Relaxed structures: I4/mcm V5Si3(100) on P-6m2 MoC(10-10)

2 cells of V5Si3(100) on 10 of MoC(10-10), with [001] along [1-21-9]; the film is strained by −1.6% and −4.9% in the plane and +1.9% along its normal. The learned potential PET-MAD placed the film on the substrate, for up to three pairs of terminations. DFT then relaxed up to 6 Å on each side of the interface, with the rest of the substrate held and the rest of the film rigid, and the same atoms of each slab alone.

The interface (50 C, 50 Mo, 36 Si and 60 V atoms), relaxed in r2SCAN+rVV10:
196
Lattice="-8.459 2.9088 0 -2.8197 -8.7263 0 0 0 40.32" pbc="T T F"
Mo -8.46 -5.822 7.347
Mo -5.64 -5.822 7.347
Mo -2.82 -5.822 7.347
Mo -8.46 -2.913 7.347
Mo -5.64 -2.913 7.347
Mo -2.82 -2.913 7.347
Mo -8.46 -0.005 7.347
Mo -5.64 -0.005 7.347
Mo -2.82 -0.005 7.347
Mo -0.001 -0.005 7.347
C -4.232 -7.277 8.047
C -9.871 -4.368 8.047
C -7.051 -4.368 8.047
C -4.232 -4.368 8.047
C -1.412 -4.368 8.047
C -7.051 -1.46 8.047
C -4.232 -1.46 8.047
C -1.412 -1.46 8.047
C -7.051 1.449 8.047
C -4.232 1.449 8.047
Mo -5.64 -7.272 9.771
Mo -2.821 -7.272 9.771
Mo -8.46 -4.364 9.771
Mo -5.64 -4.364 9.771
Mo -2.821 -4.364 9.771
Mo -8.46 -1.455 9.771
Mo -5.64 -1.455 9.771
Mo -2.821 -1.455 9.771
Mo -8.46 1.454 9.771
Mo -5.64 1.454 9.771
C -9.873 -5.818 10.614
C -7.053 -5.818 10.614
C -4.234 -5.817 10.614
C -9.873 -2.909 10.614
C -7.053 -2.909 10.614
C -4.234 -2.909 10.614
C -1.414 -2.909 10.614
C -7.053 0 10.614
C -4.234 0 10.614
C -1.414 0 10.614
Mo -8.459 -5.817 12.29
Mo -5.639 -5.818 12.29
Mo -2.82 -5.818 12.29
Mo -8.459 -2.909 12.29
Mo -5.639 -2.909 12.29
Mo -2.82 -2.909 12.29
Mo -8.459 0 12.29
Mo -5.639 0 12.29
Mo -2.82 0 12.29
Mo 0 0 12.29
C -4.229 -7.272 13.13
C -9.869 -4.363 13.13
C -7.049 -4.363 13.13
C -4.229 -4.363 13.13
C -1.41 -4.363 13.13
C -7.049 -1.454 13.13
C -4.229 -1.454 13.13
C -1.41 -1.454 13.13
C -7.049 1.454 13.13
C -4.23 1.454 13.13
Mo -5.642 -7.279 14.795
Mo -2.82 -7.277 14.799
Mo -8.459 -4.372 14.803
Mo -5.639 -4.354 14.803
Mo -2.819 -4.357 14.799
Mo -2.819 -1.457 14.822
Mo -8.456 -1.447 14.795
Mo -5.637 -1.444 14.809
Mo -5.642 1.444 14.81
Mo -8.46 1.458 14.822
C -7.063 -5.829 15.633
C -4.244 -5.809 15.606
C -9.854 -2.917 15.606
C -7.036 -2.897 15.633
C -9.874 -5.823 15.669
C -4.223 -2.902 15.669
C -1.421 -2.904 15.662
C -7.063 0.007 15.66
C -4.216 -0.007 15.659
C -1.399 -0.004 15.661
Mo -2.82 -5.818 17.248
Mo -8.464 -5.84 17.32
Mo -5.649 -5.828 17.279
Mo -8.448 -2.898 17.28
Mo -5.634 -2.887 17.318
Mo -8.464 -0.006 17.339
Mo -2.814 0.007 17.339
Mo -11.271 -5.812 17.373
Mo -2.827 -2.914 17.374
Mo -5.639 -0.001 17.351
C -4.23 -7.225 17.99
C -9.868 -1.499 17.987
C -7.049 -4.363 18.105
C -4.29 -4.438 18.135
C -9.809 -4.287 18.137
C -7.058 -1.402 18.134
C -4.22 1.402 18.13
C -1.409 -1.453 18.274
C -4.171 -1.384 18.264
C -7.108 1.385 18.262
V -4.121 -6.157 19.638
V -9.981 -2.555 19.637
V -8.365 -4.615 19.667
V -5.733 -4.1 19.665
V -6.94 -0.218 19.798
V -4.335 0.229 19.797
V -8.535 1.686 19.85
V -2.742 -1.679 19.85
Si -6.501 -6.248 20.518
Si -7.596 -2.466 20.514
Si -10.731 -4.774 20.558
Si -3.368 -3.943 20.561
V -4.658 -7.829 21.441
V -8.894 -6.356 21.447
V -5.203 -2.357 21.447
V -9.437 -0.884 21.439
Si -1.409 -1.449 21.968
Si -3.526 -0.721 22.032
Si -5.638 0.007 21.956
Si -7.75 0.733 22.032
V -2.819 -5.812 22.145
V -7.048 -4.356 22.139
V -4.945 -5.088 22.164
V -9.151 -3.625 22.16
V -6.783 -7.149 22.848
V -7.313 -1.565 22.847
V -11.006 -5.703 22.866
V -3.09 -3.011 22.866
Si -4.359 -6.906 23.728
Si -8.585 -5.448 23.73
Si -5.51 -3.264 23.731
Si -9.736 -1.808 23.726
V -4.801 -0.98 24.167
V -2.251 -0.462 24.165
V -9.025 0.474 24.166
V -6.475 0.993 24.167
V -6.204 -5.365 24.771
V -3.662 -4.804 24.77
V -10.434 -3.909 24.77
V -7.891 -3.348 24.772
Si -2.947 -2.537 25.274
Si -7.177 -1.083 25.274
Si -4.099 1.096 25.275
Si -8.329 2.551 25.275
V -4.51 -7.416 26.167
V -8.739 -5.962 26.167
V -5.356 -2.752 26.167
V -9.585 -1.297 26.167
Si -2.818 -5.811 26.877
Si -4.933 -5.083 26.866
Si -7.048 -4.356 26.877
Si -9.162 -3.629 26.866
V -1.409 -1.449 26.881
V -3.524 -0.721 26.862
V -5.639 0.006 26.881
V -7.754 0.733 26.862
V -6.625 -6.688 27.576
V -10.855 -5.234 27.576
V -3.24 -3.478 27.576
V -7.47 -2.024 27.576
Si -5.055 -1.79 28.44
Si -9.285 -0.336 28.44
Si -1.993 0.35 28.439
Si -6.222 1.805 28.439
V -4.095 -6.106 28.97
V -8.324 -4.652 28.97
V -5.769 -4.06 28.969
V -9.999 -2.606 28.969
V -2.677 -1.712 29.578
V -6.907 -0.258 29.578
V -4.37 0.271 29.578
V -8.599 1.726 29.578
Si -6.465 -6.163 30.011
Si -10.694 -4.709 30.011
Si -3.399 -4.005 30.013
Si -7.628 -2.55 30.013
V -4.676 -7.92 30.812
V -8.905 -6.465 30.812
V -5.188 -2.251 30.811
V -9.417 -0.796 30.811
V -2.813 -5.813 31.599
V -4.935 -5.081 31.63
V -7.043 -4.358 31.599
V -9.165 -3.626 31.63
Si -1.407 -1.45 31.795
Si -3.522 -0.722 31.819
Si -5.636 0.004 31.795
Si -7.752 0.732 31.819
V -6.725 -7.013 32.314
V -10.954 -5.559 32.314
V -3.14 -3.156 32.318
V -7.369 -1.701 32.318
Si -4.383 -7.054 33.092
Si -8.612 -5.599 33.092
Si -5.482 -3.109 33.095
Si -9.712 -1.655 33.095

The strained slab of I4/mcm V5Si3(100) alone (36 Si and 60 V atoms), relaxed in r2SCAN+rVV10:
96
Lattice="-8.459 2.9088 0 -2.8197 -8.7263 0 0 0 26.88" pbc="T T F"
V -4.111 -6.183 6.728
V -8.34 -4.728 6.728
V -5.747 -3.985 6.728
V -9.976 -2.531 6.728
V -2.695 -1.729 7.201
V -6.924 -0.275 7.201
V -4.343 0.288 7.201
V -8.572 1.742 7.201
Si -6.466 -6.166 7.494
Si -10.696 -4.712 7.494
Si -3.391 -4.001 7.493
Si -7.62 -2.547 7.493
V -4.664 -7.864 8.336
V -8.894 -6.409 8.336
V -5.193 -2.304 8.336
V -9.423 -0.85 8.336
V -2.814 -5.811 9.15
V -7.043 -4.356 9.15
V -4.929 -5.084 9.157
V -9.158 -3.629 9.157
Si -1.404 -1.448 9.179
Si -3.519 -0.721 9.207
Si -5.634 0.007 9.179
Si -7.748 0.734 9.207
V -6.76 -7.102 9.87
V -10.989 -5.648 9.87
V -3.098 -3.065 9.869
V -7.327 -1.611 9.869
Si -4.354 -6.905 10.72
Si -8.584 -5.45 10.72
Si -5.503 -3.263 10.72
Si -9.732 -1.808 10.72
V -4.798 -1.002 11.274
V -2.24 -0.439 11.274
V -9.027 0.452 11.274
V -6.47 1.016 11.274
V -6.203 -5.362 11.801
V -3.654 -4.806 11.801
V -10.433 -3.908 11.801
V -7.884 -3.351 11.801
Si -2.943 -2.537 12.314
Si -7.172 -1.083 12.314
Si -4.095 1.096 12.315
Si -8.324 2.55 12.315
V -4.505 -7.416 13.206
V -8.735 -5.962 13.206
V -5.351 -2.752 13.207
V -9.581 -1.297 13.207
Si -2.814 -5.811 13.916
Si -4.929 -5.084 13.906
Si -7.043 -4.356 13.916
Si -9.158 -3.629 13.906
V -1.405 -1.449 13.921
V -3.52 -0.721 13.902
V -5.635 0.006 13.921
V -7.749 0.733 13.902
V -6.621 -6.688 14.616
V -10.851 -5.234 14.616
V -3.236 -3.478 14.616
V -7.466 -2.024 14.616
Si -5.051 -1.79 15.479
Si -9.28 -0.336 15.479
Si -1.989 0.35 15.479
Si -6.218 1.804 15.479
V -4.09 -6.107 16.009
V -8.32 -4.652 16.009
V -5.765 -4.06 16.009
V -9.995 -2.606 16.009
V -2.673 -1.712 16.618
V -6.903 -0.258 16.618
V -4.365 0.271 16.617
V -8.595 1.726 16.617
Si -6.46 -6.163 17.051
Si -10.69 -4.709 17.051
Si -3.394 -4.005 17.053
Si -7.624 -2.551 17.053
V -4.671 -7.92 17.852
V -8.901 -6.465 17.852
V -5.184 -2.251 17.85
V -9.413 -0.797 17.85
V -2.809 -5.813 18.639
V -7.038 -4.359 18.639
V -4.931 -5.081 18.669
V -9.16 -3.627 18.669
Si -1.402 -1.451 18.835
Si -5.632 0.004 18.835
Si -3.518 -0.722 18.858
Si -7.747 0.732 18.858
V -6.721 -7.013 19.354
V -10.95 -5.559 19.354
V -3.135 -3.156 19.358
V -7.365 -1.702 19.358
Si -4.379 -7.054 20.131
Si -8.608 -5.599 20.131
Si -5.478 -3.109 20.135
Si -9.707 -1.655 20.135

The interface (50 C, 50 Mo, 36 Si and 60 V atoms), relaxed in r2SCAN+rVV10:
196
Lattice="-8.459 2.9088 0 -2.8197 -8.7263 0 0 0 38.4" pbc="T T F"
Mo -8.46 -5.822 6.604
Mo -5.64 -5.822 6.604
Mo -2.82 -5.822 6.604
Mo -8.46 -2.913 6.604
Mo -5.64 -2.913 6.604
Mo -2.82 -2.913 6.604
Mo -8.46 -0.005 6.604
Mo -5.64 -0.005 6.604
Mo -2.82 -0.005 6.604
Mo -0.001 -0.005 6.604
C -4.232 -7.277 7.304
C -9.871 -4.368 7.304
C -7.051 -4.368 7.304
C -4.232 -4.368 7.304
C -1.412 -4.368 7.304
C -7.051 -1.46 7.304
C -4.232 -1.46 7.304
C -1.412 -1.46 7.304
C -7.051 1.449 7.304
C -4.232 1.449 7.304
Mo -5.64 -7.272 9.028
Mo -2.821 -7.272 9.028
Mo -8.46 -4.364 9.028
Mo -5.64 -4.364 9.028
Mo -2.821 -4.364 9.028
Mo -8.46 -1.455 9.028
Mo -5.64 -1.455 9.028
Mo -2.821 -1.455 9.028
Mo -8.46 1.454 9.028
Mo -5.64 1.454 9.028
C -9.873 -5.818 9.871
C -7.053 -5.818 9.871
C -4.234 -5.817 9.871
C -9.873 -2.909 9.871
C -7.053 -2.909 9.871
C -4.234 -2.909 9.871
C -1.414 -2.909 9.871
C -7.053 0 9.871
C -4.234 0 9.871
C -1.414 0 9.871
Mo -8.459 -5.817 11.547
Mo -5.639 -5.818 11.547
Mo -2.82 -5.818 11.547
Mo -8.459 -2.909 11.547
Mo -5.639 -2.909 11.547
Mo -2.82 -2.909 11.547
Mo -8.459 0 11.547
Mo -5.639 0 11.547
Mo -2.82 0 11.547
Mo 0 0 11.547
C -4.229 -7.272 12.387
C -9.869 -4.363 12.387
C -7.049 -4.363 12.387
C -4.229 -4.363 12.387
C -1.41 -4.363 12.387
C -7.049 -1.454 12.387
C -4.229 -1.454 12.387
C -1.41 -1.454 12.387
C -7.049 1.454 12.387
C -4.23 1.454 12.387
Mo -2.819 -4.363 14.05
Mo -5.638 -7.277 14.06
Mo -2.813 -7.278 14.073
Mo -8.459 -4.36 14.069
Mo -5.642 -4.364 14.057
Mo -8.456 -1.453 14.057
Mo -5.638 -1.458 14.069
Mo -2.825 -1.449 14.073
Mo -8.46 1.46 14.059
Mo -5.639 1.454 14.054
C -9.871 -5.829 14.904
C -7.061 -5.823 14.881
C -4.208 -5.822 14.869
C -9.857 -2.894 14.901
C -7.049 -2.909 14.915
C -4.241 -2.924 14.902
C -1.431 -2.904 14.869
C -7.037 0.006 14.881
C -4.227 0.011 14.904
C -1.41 0 14.924
Mo -5.605 -5.822 16.499
Mo -8.493 0.005 16.499
Mo -8.475 -5.856 16.565
Mo -2.828 -5.775 16.551
Mo -2.811 -2.951 16.551
Mo -8.452 -2.893 16.592
Mo -5.646 -2.924 16.593
Mo -5.623 0.039 16.565
Mo -2.812 0.032 16.6
Mo -8.466 2.877 16.6
C -9.78 -4.361 17.265
C -7.142 -4.378 17.331
C -4.318 -1.456 17.265
C -6.956 -1.439 17.331
C -4.265 -4.431 17.441
C -9.833 -1.387 17.442
C -4.222 -7.277 17.474
C -1.417 -1.449 17.474
C -4.212 1.405 17.543
C -7.067 1.504 17.543
Si -2.533 -7.221 18.608
Si -6.734 -5.745 18.6
Si -3.107 -1.505 18.608
Si -7.364 -0.073 18.6
V -4.401 -5.897 19.074
V -8.637 -4.482 19.084
V -1.238 -2.829 19.074
V -5.461 -1.335 19.084
V -1.41 0 19.416
V -5.639 1.455 19.4
Si -4.928 -3.614 19.512
Si -9.171 -2.203 19.51
V -3.526 0.732 19.717
V -7.753 2.178 19.715
Si -7.049 -2.908 19.934
Si -2.82 -4.363 19.984
V -2.307 -6.612 20.788
V -6.524 -5.149 20.79
V -3.332 -2.114 20.789
V -7.575 -0.668 20.79
Si -4.771 -6.987 21.354
Si -9.001 -5.54 21.352
Si -0.868 -1.738 21.353
Si -5.098 -0.277 21.353
V -4.154 -4.631 21.989
V -1.485 -4.094 21.989
V -8.369 -3.184 21.983
V -5.73 -2.633 21.983
V -2.932 -8.435 22.515
V -7.157 -6.98 22.517
V -2.707 -0.29 22.515
V -6.941 1.163 22.518
Si -2.258 -6.154 23.111
Si -6.489 -4.696 23.113
Si -3.381 -2.571 23.112
Si -7.61 -1.121 23.114
V -4.652 -6.394 23.939
V -8.881 -4.939 23.939
V -0.986 -2.332 23.938
V -5.216 -0.878 23.938
V -2.82 -4.363 24.634
V -7.05 -2.909 24.634
Si -1.41 0.001 24.638
Si -3.524 0.728 24.648
Si -5.639 1.455 24.638
Si -7.754 2.182 24.648
V -4.935 -3.636 24.653
V -9.165 -2.182 24.653
V -2.537 -7.12 25.348
V -6.766 -5.666 25.348
V -3.102 -1.604 25.348
V -7.332 -0.15 25.348
Si -4.357 -5.452 26.241
Si -8.586 -3.998 26.241
Si -1.28 -3.273 26.24
Si -5.51 -1.818 26.24
V -5.069 -7.713 26.755
V -9.299 -6.259 26.755
V -0.57 -1.01 26.756
V -4.799 0.444 26.756
V -1.982 -5.382 27.246
V -6.211 -3.928 27.246
V -3.654 -3.343 27.246
V -7.884 -1.888 27.246
Si -2.693 -7.635 27.821
Si -6.923 -6.181 27.821
Si -2.945 -1.088 27.821
Si -7.175 0.366 27.821
V -4.519 -5.994 28.663
V -8.748 -4.539 28.663
V -1.119 -2.731 28.663
V -5.348 -1.277 28.663
Si -2.819 -4.361 29.327
Si -4.933 -3.636 29.308
Si -7.049 -2.907 29.327
Si -9.162 -2.181 29.308
V -1.409 -0.001 29.423
V -3.525 0.727 29.398
V -5.639 1.454 29.423
V -7.755 2.181 29.398
V -2.386 -6.661 30.184
V -6.615 -5.207 30.184
V -3.254 -2.061 30.185
V -7.484 -0.607 30.185
Si -4.808 -6.893 31.025
Si -9.037 -5.438 31.025
Si -0.833 -1.836 31.027
Si -5.062 -0.382 31.027
V -4.099 -4.621 31.328
V -1.543 -4.114 31.33
V -8.328 -3.167 31.328
V -5.773 -2.659 31.33
V -2.938 -8.352 31.808
V -7.167 -6.898 31.808
V -2.706 -0.375 31.807
V -6.936 1.079 31.807

The strained slab of I4/mcm V5Si3(100) alone (36 Si and 60 V atoms), relaxed in r2SCAN+rVV10:
96
Lattice="-8.459 2.9088 0 -2.8197 -8.7263 0 0 0 26.88" pbc="T T F"
Si -2.648 -7.432 6.719
Si -6.877 -5.977 6.719
Si -2.992 -1.293 6.721
Si -7.221 0.161 6.721
V -4.551 -6.063 7.527
V -8.78 -4.608 7.527
V -1.089 -2.664 7.527
V -5.319 -1.21 7.527
Si -4.934 -3.636 7.945
Si -9.164 -2.181 7.945
Si -2.82 -4.363 7.997
Si -7.049 -2.909 7.997
V -3.526 0.728 8.144
V -7.756 2.183 8.144
V -1.409 -0.001 8.171
V -5.638 1.454 8.171
V -2.371 -6.588 9.014
V -6.601 -5.133 9.014
V -3.268 -2.139 9.014
V -7.498 -0.684 9.014
Si -4.815 -6.927 9.799
Si -9.045 -5.473 9.799
Si -0.825 -1.8 9.8
Si -5.054 -0.346 9.8
V -4.091 -4.618 10.238
V -1.549 -4.108 10.239
V -8.321 -3.164 10.238
V -5.778 -2.654 10.239
V -2.947 -8.425 10.854
V -7.176 -6.971 10.854
V -2.693 -0.301 10.855
V -6.922 1.153 10.855
Si -2.237 -6.158 11.394
Si -6.466 -4.704 11.394
Si -3.403 -2.568 11.395
Si -7.633 -1.114 11.395
V -4.652 -6.394 12.266
V -8.882 -4.94 12.266
V -0.987 -2.332 12.265
V -5.216 -0.878 12.265
V -2.821 -4.363 12.961
V -4.936 -3.637 12.979
V -7.05 -2.909 12.961
V -9.165 -2.182 12.979
Si -1.41 0 12.965
Si -3.525 0.728 12.975
Si -5.639 1.455 12.965
Si -7.754 2.182 12.975
V -2.537 -7.12 13.674
V -6.767 -5.666 13.674
V -3.103 -1.604 13.674
V -7.332 -0.15 13.674
Si -4.357 -5.453 14.567
Si -8.587 -3.998 14.567
Si -1.281 -3.273 14.567
Si -5.51 -1.819 14.567
V -5.069 -7.713 15.082
V -9.299 -6.259 15.082
V -0.57 -1.011 15.083
V -4.8 0.444 15.083
V -1.982 -5.383 15.573
V -6.211 -3.928 15.573
V -3.654 -3.343 15.572
V -7.884 -1.888 15.572
Si -2.694 -7.635 16.148
Si -6.923 -6.181 16.148
Si -2.946 -1.089 16.147
Si -7.175 0.366 16.147
V -4.519 -5.994 16.99
V -8.749 -4.54 16.99
V -1.119 -2.731 16.99
V -5.349 -1.277 16.99
Si -4.933 -3.636 17.634
Si -9.163 -2.182 17.634
Si -2.82 -4.362 17.653
Si -7.049 -2.907 17.653
V -1.409 -0.001 17.75
V -3.526 0.726 17.724
V -5.639 1.453 17.75
V -7.755 2.181 17.724
V -2.386 -6.661 18.511
V -6.616 -5.207 18.511
V -3.255 -2.061 18.511
V -7.484 -0.607 18.511
Si -4.808 -6.893 19.352
Si -9.038 -5.439 19.352
Si -0.833 -1.836 19.354
Si -5.063 -0.382 19.354
V -4.099 -4.621 19.655
V -1.544 -4.114 19.657
V -8.329 -3.167 19.655
V -5.773 -2.66 19.657
V -2.938 -8.352 20.134
V -7.168 -6.898 20.134
V -2.706 -0.376 20.134
V -6.936 1.079 20.134
